Relaxed structures from a DFT study of these cases:
- an O vacancy near the interface of amorphous Al2O3 on amorphous InGa3Zn2O8
- an O vacancy with added H near the interface of amorphous Al2O3 on amorphous InGa3Zn2O8

They can include metastable forms and reference structures, such as a clean host or a free molecule. Learned potentials proposed many of the starting structures, and made any amorphous part.

A periodic cell (Al52Ga30HIn10O157Zn20, charge +1), relaxed in r2SCAN:
270
Lattice="11 0 0 0 11 0 0 0 25.3497" pbc="T T T"
Ga 8.417 4.011 0.191
In 2.474 3.82 0.354
O 7.408 9.338 0.496
Zn 7.187 0.291 0.629
Zn 3.634 0.724 0.713
O 5.518 7.048 0.686
Ga 5.481 5.106 0.992
O 9.044 5.586 1.045
Ga 3.509 7.228 0.97
O 1.476 7.801 1.016
Ga 9.17 8.889 0.986
O 5.733 3.144 1.191
O 3.621 5.364 1.211
In 0.107 6.194 1.482
O 0.242 0.934 1.554
O 8.915 2.914 1.58
Zn 10.856 2.852 1.632
O 3.277 10.091 1.65
O 2.934 2.293 1.712
Zn 1.412 9.741 1.835
O 8.897 10.47 2.122
O 6.14 0.366 2.262
O 0.703 4.365 2.419
O 9.803 7.715 2.415
Ga 6.011 2.122 2.659
O 3.9 7.792 2.733
O 5.982 5.47 2.807
Zn 8.291 6.332 2.778
Ga 10.23 0.346 3.03
O 7.23 7.942 3.126
Zn 8.721 3.629 3.317
Ga 5.588 7.256 3.343
Ga 3.821 9.839 3.388
Ga 2.81 2.024 3.497
O 0.361 9.835 3.51
In 7.229 9.982 3.458
O 0.944 6.699 3.702
O 4.621 2.558 3.901
Zn 4.743 4.583 3.949
O 7.271 2.452 3.95
Ga 10.71 8.079 3.98
O 2.835 0.316 4.061
Ga 1.248 4.76 4.121
O 9.988 1.817 4.178
O 8.723 5.209 4.319
Zn 2.783 7.103 4.306
O 5.362 9.699 4.375
O 1.724 2.89 4.662
O 3.058 5.185 4.689
O 8.617 10.642 4.924
O 2.881 8.896 4.991
O 5.043 7.188 5.143
Zn 1.562 10.364 5.085
Ga 8.305 1.482 5.186
Ga 5.476 2.452 5.598
O 5.9 4.258 5.641
O 10.12 8.012 5.676
Zn 10.74 2.843 5.826
O 0.504 4.695 5.846
Ga 4.532 8.842 5.962
O 6.641 1.134 6.106
In 7.817 4.956 6.231
Zn 4.805 5.852 6.438
O 8.793 2.818 6.457
In 2.423 3.855 6.595
Zn 10.755 6.313 6.657
In 9.123 9.576 6.699
O 0.558 10.314 6.668
O 4.042 2.435 6.769
O 4.501 10.442 6.976
O 7.094 9.166 7.218
Ga 6.28 10.796 7.37
O 0.951 2.441 7.456
O 9.184 5.729 7.5
O 1.368 7.053 7.461
O 6.32 6.026 7.647
Ga 0.863 8.747 7.732
Zn 1.52 0.571 7.78
O 3.646 5.087 7.77
O 4.205 8.05 7.78
O 8.893 0.254 8.08
Ga 4.458 1.925 8.482
In 8.053 2.196 8.451
O 10.13 8.832 8.453
O 6.135 1.152 8.691
Zn 2.906 6.719 8.707
Ga 3.85 9.793 8.682
In 6.19 7.829 8.777
O 3.162 0.745 8.925
Ga 5.463 4.834 8.945
O 2.01 9.566 8.875
O 7.136 3.984 9.018
Ga 0.372 2.741 9.229
Zn 8.783 5.123 9.272
O 9.643 3.216 9.515
O 5.484 9.702 9.621
O 0.258 0.886 9.739
O 4.534 3.301 9.69
O 1.645 3.96 9.79
Ga 9.604 10.937 9.79
Ga 9.524 7.9 9.906
O 4.882 6.306 9.96
O 7.802 7.3 9.971
O 10.111 6.231 10.338
Zn 1.913 0.073 10.389
Zn 6.3 0.235 10.565
O 8.21 0.991 10.563
O 2.17 6.956 10.623
Ga 3.099 3.361 10.828
O 9.817 9.472 10.972
In 0.804 5.428 11.143
O 3.01 9.833 11.316
O 2.461 1.784 11.547
In 9.134 2.59 11.645
Zn 7.837 6.322 11.738
Ga 4.429 6.395 11.756
O 10.999 3.543 11.95
Ga 2.22 8.324 11.904
O 5.322 1.038 12.048
O 3.518 4.704 12.04
O 8.225 4.472 12.132
O 6.079 6.927 12.401
Zn 3.682 0.187 12.538
O 10.303 1.123 12.831
Ga 1.087 1.587 12.82
Ga 9.864 9.111 12.822
O 3.505 7.497 12.99
O 8.511 7.848 12.955
O 0.65 8.348 12.982
O 0.647 5.656 13.261
Ga 6.184 1.886 13.394
O 1.969 0.091 13.511
Ga 6.749 8.262 13.527
O 8.031 2.137 13.616
O 5.991 3.699 13.654
Al 0.058 4.072 13.66
Al 7.833 4.105 13.823
Zn 4.116 4.17 13.764
O 6.588 10.059 13.77
O 1.29 2.888 14.081
Al 0.734 7.068 14.25
O 9.73 10.052 14.396
Ga 9.458 0.977 14.581
O 9.563 4.056 14.586
O 7.517 5.624 14.777
Al 3.765 7.526 14.836
O 4.234 5.728 15.022
O 5.537 1.386 15.11
O 5.805 7.637 15.088
O 3.383 9.335 15.087
Al 2.016 10.501 15.152
O 2.109 6.805 15.264
O 10.362 7.306 15.291
Al 6.506 10.872 15.305
O 3.316 3.454 15.501
Al 5.909 5.807 15.623
Al 8.809 6.509 15.705
O 8.107 0.385 15.909
O 10.566 1.934 15.902
Al 1.46 2.533 15.853
Al 2.578 5.145 15.877
Al 9.979 9.019 15.877
O 2.312 0.986 16.045
O 8.316 8.24 16.078
O 0.683 9.693 16.059
Al 4.829 2.725 16.159
O 0.867 4.302 16.155
Al 9.9 3.62 16.404
O 5.879 4.143 16.484
O 5.778 9.838 16.509
Al 6.638 8.246 16.714
Al 4.106 9.409 16.725
O 8.19 2.896 16.937
O 9.065 5.22 16.918
O 4.109 7.689 16.974
O 6.76 6.397 17.174
Al 7.417 4.439 17.357
Al 8.083 1.24 17.47
O 4.388 1.96 17.648
O 2.713 5.343 17.615
O 2.938 10.225 17.645
O 1.618 2.557 17.824
Al 1.18 9.652 17.801
Al 2.756 1.052 17.921
Al 2.954 7.018 18.116
Al 1.26 4.383 18.233
O 1.49 7.98 18.246
O 10.3 9.143 18.189
O 6.646 0.648 18.321
O 10.375 3.504 18.289
O 6.962 8.574 18.44
O 9.456 0.856 18.523
O 0.979 0.247 18.634
Al 0.019 1.851 18.604
O 0.206 5.761 18.642
Al 7.363 6.876 18.902
Al 10.842 7.468 18.986
O 7.645 4.765 19.094
Al 9.57 5.091 19.059
O 9.088 6.89 19.129
Al 5.225 1.565 19.183
Al 6.501 10.095 19.349
Al 9.573 10.288 19.381
O 4.846 9.383 19.603
O 3.502 0.948 19.669
O 3.587 6.849 19.733
O 1.984 4.285 20.005
O 6.072 6.447 20.034
O 6.062 2.914 20.106
O 8.067 10.08 20.24
O 0.553 1.945 20.337
Al 1.1 0.198 20.509
Al 6.232 4.715 20.475
Al 5.028 7.845 20.549
O 5.814 0.457 20.612
O 2.199 9.768 20.566
Al 3.052 5.513 20.729
O 0.265 7.535 20.716
Al 3.889 10.469 20.656
O 10.544 10.382 20.823
O 9.819 4.856 20.876
Al 1.415 3.149 21.235
O 4.482 4.628 21.32
Al 6.621 1.814 21.445
Al 1.866 8.164 21.451
O 6.364 8.53 21.594
Al 0.184 5.94 21.691
O 3.727 8.27 21.803
O 1.992 6.322 21.878
Al 7.718 9.52 21.882
O 8.326 2.233 21.957
O 7.263 4.825 22.004
Al 8.84 3.983 22.076
O 2.812 2.523 22.182
O 1.172 0.378 22.329
O 0.626 4.155 22.428
O 4.024 10.962 22.473
Al 4.246 3.46 22.631
Al 10.774 10.18 22.602
O 5.711 2.461 22.823
O 9.219 9.08 22.765
O 7.196 0.015 22.878
Al 2.645 0.941 22.999
O 0.973 8.784 23.008
O 5.162 6.342 23.342
O 10.351 6.316 23.255
Al 4.391 7.855 23.33
Al 6.726 5.723 23.439
Al 8.49 1.233 23.469
Al 5.463 10.768 23.507
O 9.283 3.954 23.84
Al 9.349 7.628 23.784
O 10.067 0.498 23.855
Al 0.027 4.384 24.046
O 7.672 7.115 24.076
O 5.438 9.102 24.069
O 4.138 3.517 24.4
O 3.161 7.9 24.583
Al 1.519 8.437 24.646
O 2.265 0.955 24.676
Al 5.797 2.608 24.736
O 7.592 1.898 24.833
O 6.707 4.552 24.834
O 5.246 0.827 24.916
O 0.458 2.829 25.015
Al 0.501 0.984 25.058
O 1.046 5.315 25.141
Al 6.502 8.106 25.059
H 10.791 9.633 25.314
O 0.718 10.014 25.257

A periodic cell (Al52Ga30HIn10O157Zn20, charge +1), relaxed in r2SCAN:
270
Lattice="11 0 0 0 11 0 0 0 25.3497" pbc="T T T"
Ga 8.4 4.008 0.185
O 0.509 9.986 0.225
In 2.512 3.853 0.424
O 7.561 9.435 0.353
Zn 7.461 0.363 0.702
Zn 3.656 0.701 0.693
O 5.521 7.128 0.688
Ga 9.417 8.94 0.812
Ga 5.506 5.174 0.98
Ga 3.47 7.288 1.008
O 9.021 5.561 1.068
O 1.521 7.669 1.107
O 5.741 3.181 1.186
O 3.652 5.415 1.194
In 0.076 6.174 1.386
O 8.917 2.903 1.578
O 2.96 2.274 1.696
Zn 10.863 2.857 1.697
O 3.287 10.083 1.666
O 0.311 0.975 1.77
Zn 1.403 10.159 1.978
O 8.962 10.512 2.06
O 6.217 0.396 2.205
O 0.756 4.4 2.388
O 9.867 7.763 2.363
Ga 6.006 2.135 2.637
O 5.986 5.485 2.803
Zn 8.346 6.412 2.753
O 3.927 7.805 2.778
O 7.24 7.967 3.085
Ga 10.167 0.352 3.181
Zn 8.682 3.681 3.29
Ga 5.616 7.259 3.358
Ga 3.842 9.816 3.398
In 7.263 9.992 3.39
Ga 2.804 2.022 3.487
O 0.338 9.874 3.632
O 0.946 6.702 3.802
O 7.245 2.495 3.947
O 4.615 2.553 3.886
Zn 4.746 4.587 3.932
O 2.807 0.303 4.028
Ga 10.726 8.091 3.96
Ga 1.256 4.791 4.117
O 9.961 1.911 4.232
O 8.717 5.255 4.301
Zn 2.777 7.129 4.321
O 5.404 9.745 4.362
O 1.74 2.922 4.639
O 3.082 5.211 4.701
O 8.667 10.706 4.845
O 2.934 8.909 5.023
Zn 1.601 10.352 5.14
Ga 8.282 1.544 5.193
O 5.139 7.213 5.171
Ga 5.476 2.463 5.579
O 5.887 4.272 5.636
O 10.088 8.03 5.657
O 0.508 4.709 5.85
Zn 10.698 2.902 5.858
Ga 4.605 8.861 5.957
O 6.641 1.141 6.094
In 7.803 5.005 6.205
Zn 4.789 5.863 6.432
O 8.744 2.881 6.484
In 2.426 3.865 6.576
Zn 10.744 6.339 6.62
In 9.131 9.607 6.657
O 0.558 10.323 6.701
O 4.038 2.438 6.752
O 4.529 10.455 6.977
O 7.105 9.178 7.187
O 0.943 2.462 7.448
Ga 6.307 10.815 7.38
O 9.172 5.766 7.489
O 1.327 7.071 7.496
O 6.315 6.015 7.652
Zn 1.517 0.601 7.778
O 3.632 5.1 7.767
O 4.219 8.056 7.778
Ga 0.847 8.767 7.775
O 8.864 0.282 8.034
Ga 4.451 1.929 8.464
In 8.042 2.229 8.463
O 10.105 8.918 8.494
O 6.135 1.176 8.689
Zn 2.896 6.731 8.702
Ga 3.861 9.794 8.665
In 6.195 7.832 8.762
O 3.157 0.746 8.911
O 2.03 9.546 8.903
Ga 5.461 4.841 8.954
O 7.134 4.003 9.098
Ga 0.37 2.745 9.223
Zn 8.78 5.139 9.252
O 9.647 3.228 9.517
O 5.502 9.716 9.603
O 0.259 0.878 9.71
O 4.52 3.304 9.673
Ga 9.613 10.904 9.731
O 1.636 3.966 9.794
Ga 9.513 7.917 9.92
O 4.875 6.316 9.96
O 7.791 7.321 9.981
O 10.094 6.242 10.342
Zn 1.913 0.058 10.379
O 8.23 0.977 10.535
Zn 6.318 0.239 10.552
O 2.152 6.955 10.624
Ga 3.093 3.364 10.817
O 9.816 9.479 10.992
In 0.787 5.431 11.141
O 3.014 9.828 11.325
O 2.462 1.782 11.536
In 9.139 2.574 11.633
Zn 7.848 6.305 11.73
Ga 4.44 6.385 11.754
O 0 3.534 11.949
Ga 2.219 8.318 11.902
O 5.339 1.035 12.04
O 3.526 4.695 12.037
O 8.242 4.459 12.144
O 6.089 6.897 12.415
Zn 3.693 0.195 12.517
O 10.311 1.115 12.836
Ga 1.092 1.59 12.815
Ga 9.867 9.104 12.833
O 3.506 7.481 12.983
O 8.523 7.827 12.964
O 0.659 8.346 13.001
O 0.638 5.653 13.269
Ga 6.195 1.872 13.394
O 1.988 0.099 13.502
Ga 6.761 8.24 13.531
O 8.04 2.124 13.616
O 5.997 3.684 13.667
Al 0.05 4.066 13.654
Al 7.84 4.09 13.827
Zn 4.119 4.151 13.755
O 6.588 10.034 13.773
O 1.283 2.886 14.087
Al 0.737 7.062 14.266
O 9.718 10.037 14.411
Ga 9.463 0.96 14.578
O 9.569 4.05 14.602
O 7.522 5.606 14.784
Al 3.771 7.503 14.812
O 4.235 5.708 15.02
O 5.539 1.364 15.105
O 5.794 7.617 15.089
O 3.387 9.305 15.088
Al 2.031 10.49 15.129
O 2.119 6.784 15.277
O 10.372 7.295 15.319
Al 6.509 10.851 15.305
O 3.32 3.435 15.494
Al 5.91 5.786 15.617
Al 8.816 6.492 15.705
O 8.104 0.379 15.908
O 10.563 1.921 15.906
Al 1.45 2.508 15.853
Al 2.593 5.117 15.881
Al 9.974 9.01 15.907
O 2.317 0.969 16.039
O 0.692 9.691 16.024
Al 4.835 2.708 16.145
O 8.305 8.217 16.066
O 0.879 4.282 16.185
Al 9.895 3.602 16.414
O 5.878 4.126 16.484
O 5.782 9.816 16.514
Al 6.635 8.218 16.713
Al 4.11 9.383 16.722
O 9.066 5.209 16.933
O 8.188 2.893 16.95
O 4.124 7.67 17.016
O 6.756 6.373 17.171
Al 7.41 4.438 17.36
Al 8.083 1.233 17.464
O 4.39 1.955 17.638
O 2.73 5.313 17.63
O 2.949 10.212 17.638
O 1.61 2.52 17.827
Al 1.184 9.653 17.751
Al 2.766 1.039 17.912
Al 2.91 7.003 18.08
O 10.264 9.131 18.113
Al 1.24 4.352 18.212
O 1.456 7.976 18.171
O 6.64 0.642 18.303
O 10.378 3.482 18.307
O 6.967 8.547 18.438
O 9.457 0.842 18.51
O 0.969 0.203 18.628
Al 0.021 1.818 18.617
O 0.2 5.748 18.611
Al 7.34 6.843 18.91
Al 10.826 7.455 18.939
O 7.629 4.783 19.103
Al 9.568 5.085 19.058
O 9.079 6.887 19.14
Al 5.229 1.567 19.171
Al 6.505 10.086 19.31
Al 9.569 10.268 19.351
O 4.872 9.353 19.627
O 3.501 0.951 19.654
O 3.325 6.929 19.802
O 1.949 4.221 19.995
O 5.941 6.402 19.958
O 6.081 2.889 20.105
O 8.057 10.116 20.212
O 0.547 1.861 20.352
Al 1.107 0.098 20.501
Al 6.206 4.685 20.475
O 2.271 9.714 20.507
O 5.784 0.442 20.589
O 0.39 7.511 20.635
Al 5.108 7.86 20.614
Al 3.024 5.423 20.722
Al 3.939 10.501 20.652
O 10.542 10.298 20.797
O 9.815 4.871 20.875
Al 2.143 7.957 21.025
Al 1.391 3.082 21.233
O 4.454 4.569 21.296
Al 6.615 1.776 21.468
O 6.479 8.439 21.563
Al 0.195 5.924 21.682
O 3.799 8.233 21.819
O 2.007 6.249 21.89
Al 7.717 9.552 21.857
O 8.322 2.271 21.962
O 7.231 4.868 21.996
Al 8.815 4.027 22.081
O 2.769 2.465 22.215
O 1.179 0.243 22.316
O 0.585 4.089 22.419
O 4.027 10.953 22.471
Al 4.208 3.421 22.642
Al 10.698 10.183 22.613
O 7.153 0.079 22.809
O 5.702 2.478 22.817
O 9.162 9.129 22.77
Al 2.609 0.865 23.031
H 0.331 7.851 23.045
O 10.38 6.591 23.11
O 0.784 8.744 23.231
Al 6.651 5.759 23.435
O 5.055 6.316 23.366
Al 4.314 7.856 23.42
Al 8.482 1.244 23.453
Al 5.454 10.783 23.538
O 10.037 0.481 23.841
O 9.302 4.031 23.836
Al 9.268 7.692 23.856
O 5.457 9.102 24.036
Al 0.075 4.066 24.074
O 7.609 7.118 24.071
O 4.104 3.495 24.404
O 3.097 8.089 24.65
O 2.211 0.772 24.7
Al 5.779 2.619 24.744
O 7.608 1.938 24.817
O 6.692 4.573 24.82
O 5.22 0.867 24.899
Al 1.44 8.622 24.934
O 0.4 2.629 25.066
O 0.994 5.158 25.081
Al 6.544 8.188 25.088
Al 0.455 0.803 25.191

A periodic cell (Al52Ga30HIn10O157Zn20, charge +1), relaxed in r2SCAN:
270
Lattice="11 0 0 0 11 0 0 0 25.3497" pbc="T T T"
O 7.818 9.498 0.053
Ga 8.398 3.952 0.177
O 0.39 9.933 0.176
In 2.513 3.882 0.414
Zn 7.621 0.376 0.723
Zn 3.62 0.71 0.712
O 5.598 7.197 0.711
Ga 9.592 8.939 0.798
Ga 5.529 5.203 0.954
O 9.075 5.532 1.007
Ga 3.526 7.349 0.958
O 3.683 5.471 1.14
O 1.545 7.779 1.079
O 5.765 3.185 1.197
In 0.144 6.192 1.405
O 8.938 2.869 1.581
O 0.327 0.98 1.72
O 2.973 2.301 1.695
Zn 10.889 2.873 1.67
O 3.298 10.094 1.685
Zn 1.42 9.817 1.889
O 9.012 10.463 2.053
O 6.306 0.356 2.162
O 0.8 4.397 2.376
O 9.915 7.751 2.352
Ga 6.044 2.092 2.609
Zn 8.363 6.391 2.688
O 6.026 5.493 2.771
O 3.952 7.819 2.751
O 7.274 7.987 2.976
Ga 10.256 0.336 3.128
Zn 8.692 3.656 3.287
Ga 5.652 7.274 3.298
Ga 3.866 9.83 3.409
In 7.312 9.987 3.425
Ga 2.838 2.008 3.479
O 0.396 9.835 3.591
O 0.997 6.696 3.747
O 7.284 2.435 3.933
O 4.662 2.526 3.865
Zn 4.807 4.562 3.9
Ga 10.758 8.062 3.97
O 2.879 0.315 4.085
Ga 1.308 4.781 4.103
O 10.012 1.857 4.22
O 8.729 5.252 4.257
Zn 2.835 7.114 4.29
O 5.443 9.744 4.352
O 1.775 2.915 4.631
O 3.136 5.198 4.666
O 8.705 10.664 4.87
O 2.973 8.889 5.012
O 5.197 7.208 5.125
Zn 1.636 10.338 5.123
Ga 8.336 1.507 5.189
Ga 5.52 2.433 5.56
O 5.933 4.245 5.6
O 10.125 7.994 5.655
Zn 10.74 2.894 5.834
O 0.552 4.707 5.828
Ga 4.65 8.844 5.943
O 6.692 1.128 6.11
In 7.837 4.995 6.183
Zn 4.834 5.849 6.382
O 8.792 2.861 6.458
In 2.464 3.841 6.563
Zn 10.792 6.314 6.65
O 4.08 2.419 6.733
In 9.161 9.569 6.669
O 0.607 10.292 6.693
O 4.569 10.439 6.966
O 7.131 9.149 7.186
O 0.965 2.459 7.439
Ga 6.346 10.792 7.39
O 9.208 5.729 7.473
O 1.388 7.043 7.496
O 6.346 5.999 7.615
O 3.686 5.077 7.728
O 4.258 8.04 7.746
Zn 1.521 0.598 7.766
Ga 0.897 8.74 7.773
O 8.873 0.253 8.042
Ga 4.468 1.905 8.448
In 8.055 2.218 8.436
O 10.146 8.851 8.45
Ga 3.889 9.774 8.645
O 6.149 1.155 8.692
Zn 2.963 6.71 8.686
In 6.218 7.801 8.754
O 3.167 0.722 8.885
Ga 5.471 4.815 8.916
O 2.07 9.494 8.929
O 7.146 3.986 9.064
Ga 0.381 2.741 9.217
Zn 8.794 5.141 9.251
O 9.653 3.215 9.498
O 5.523 9.692 9.597
O 0.273 0.865 9.69
O 4.527 3.279 9.66
O 1.663 3.944 9.782
Ga 9.606 10.93 9.75
O 4.888 6.289 9.918
O 7.835 7.23 9.935
Ga 9.543 7.881 9.885
O 10.198 6.234 10.274
Zn 1.937 0.048 10.366
O 8.221 0.988 10.539
Zn 6.3 0.24 10.565
O 2.302 6.923 10.683
Ga 3.11 3.324 10.817
O 9.794 9.463 10.942
In 0.85 5.416 11.138
O 3.021 9.837 11.352
O 2.449 1.756 11.539
In 9.123 2.601 11.621
Zn 7.744 6.309 11.725
Ga 4.316 6.412 11.696
O 10.991 3.542 11.93
Ga 2.215 8.343 11.938
O 5.308 1.043 12.043
O 3.495 4.677 12.028
O 8.21 4.48 12.125
O 5.991 6.949 12.349
Zn 3.671 0.191 12.569
O 10.281 1.136 12.815
Ga 1.071 1.57 12.816
Ga 9.814 9.085 12.776
O 8.439 7.85 12.917
O 3.461 7.487 13.033
O 0.611 8.327 12.958
O 0.661 5.633 13.25
Ga 6.161 1.891 13.395
O 1.94 0.077 13.529
Ga 6.672 8.259 13.495
O 8.01 2.136 13.605
Al 0.042 4.058 13.643
O 5.972 3.703 13.652
Al 7.817 4.104 13.814
Zn 4.098 4.182 13.762
O 6.527 10.053 13.769
O 1.267 2.872 14.076
Al 0.717 7.047 14.232
O 9.69 10.053 14.331
Ga 9.425 0.986 14.558
O 9.547 4.053 14.574
O 7.489 5.618 14.769
Al 3.725 7.511 14.863
O 4.199 5.716 15.042
O 5.509 1.385 15.109
O 5.774 7.625 15.083
O 3.327 9.318 15.111
O 10.313 7.293 15.228
Al 1.964 10.486 15.173
O 2.065 6.791 15.286
Al 6.467 10.865 15.305
O 3.285 3.441 15.503
Al 5.881 5.793 15.623
Al 8.775 6.498 15.704
Al 9.932 9.008 15.772
O 8.082 0.368 15.896
O 10.534 1.921 15.892
Al 1.434 2.521 15.852
Al 2.541 5.129 15.889
O 2.271 0.969 16.059
O 8.297 8.241 16.075
O 0.604 9.684 16.078
Al 4.795 2.716 16.167
O 0.836 4.286 16.154
Al 9.886 3.614 16.396
O 5.854 4.13 16.488
O 5.734 9.828 16.508
Al 6.608 8.238 16.702
Al 4.06 9.396 16.743
O 8.17 2.881 16.929
O 9.043 5.21 16.913
O 4.079 7.673 16.986
O 6.744 6.391 17.163
Al 7.395 4.421 17.358
Al 8.064 1.224 17.462
O 2.685 5.324 17.627
O 4.35 1.942 17.653
O 2.883 10.203 17.66
O 1.587 2.543 17.831
Al 1.115 9.624 17.831
Al 2.716 1.032 17.934
Al 2.927 6.998 18.134
O 6.615 0.641 18.305
O 10.347 3.495 18.283
Al 1.241 4.367 18.262
O 1.463 7.953 18.26
O 10.306 9.133 18.321
O 6.927 8.567 18.427
O 9.419 0.842 18.544
Al 10.984 1.842 18.607
O 0.937 0.233 18.653
O 0.191 5.747 18.684
Al 7.334 6.869 18.898
Al 10.818 7.459 19.037
O 7.612 4.754 19.093
Al 9.544 5.078 19.058
O 9.059 6.872 19.131
Al 5.189 1.559 19.19
Al 6.458 10.091 19.315
Al 9.545 10.289 19.437
O 4.815 9.369 19.626
O 3.47 0.926 19.681
O 3.56 6.831 19.753
O 1.986 4.258 20.025
O 6.046 6.449 20.038
O 6.013 2.915 20.11
O 8.017 10.039 20.244
O 0.524 1.937 20.331
Al 1.056 0.192 20.52
Al 6.204 4.715 20.484
O 5.802 0.452 20.6
Al 4.975 7.826 20.575
O 2.142 9.758 20.605
Al 3.843 10.447 20.683
Al 3.023 5.508 20.764
O 0.216 7.534 20.775
O 9.804 4.828 20.858
O 10.473 10.401 20.916
Al 1.425 3.099 21.241
Al 6.591 1.814 21.446
O 4.463 4.639 21.354
Al 1.81 8.166 21.53
O 6.298 8.499 21.646
Al 0.157 5.888 21.693
O 3.684 8.275 21.837
O 8.3 2.269 21.909
O 1.949 6.311 21.902
Al 7.584 9.567 21.868
O 7.236 4.857 22.018
Al 8.818 4.018 22.078
O 2.813 2.499 22.227
O 1.161 0.44 22.321
O 0.614 4.089 22.417
O 4.017 10.957 22.488
Al 4.233 3.46 22.654
Al 10.807 10.282 22.674
O 5.708 2.481 22.833
O 7.171 0.085 22.851
O 9.066 9.141 22.971
Al 2.633 0.915 23.055
O 0.905 8.857 23.086
O 10.259 6.198 23.196
Al 8.493 1.343 23.443
Al 6.66 5.771 23.436
O 5.088 6.384 23.404
Al 4.377 7.939 23.388
Al 5.45 10.833 23.556
O 9.293 3.813 23.834
H 8.685 9.529 23.814
O 10.015 0.505 23.873
Al 9.398 7.421 24.006
Al 0.052 4.188 24.053
O 7.655 7.101 24.086
O 5.484 9.165 24.112
O 4.12 3.527 24.417
O 3.113 8.101 24.607
O 2.189 0.697 24.711
O 7.589 1.944 24.836
Al 5.764 2.622 24.763
O 6.703 4.589 24.826
Al 1.416 8.597 24.775
O 5.164 0.904 24.907
O 0.479 2.702 25.053
O 1.028 5.228 25.089
Al 6.629 8.228 25.076
Al 0.463 0.845 25.214
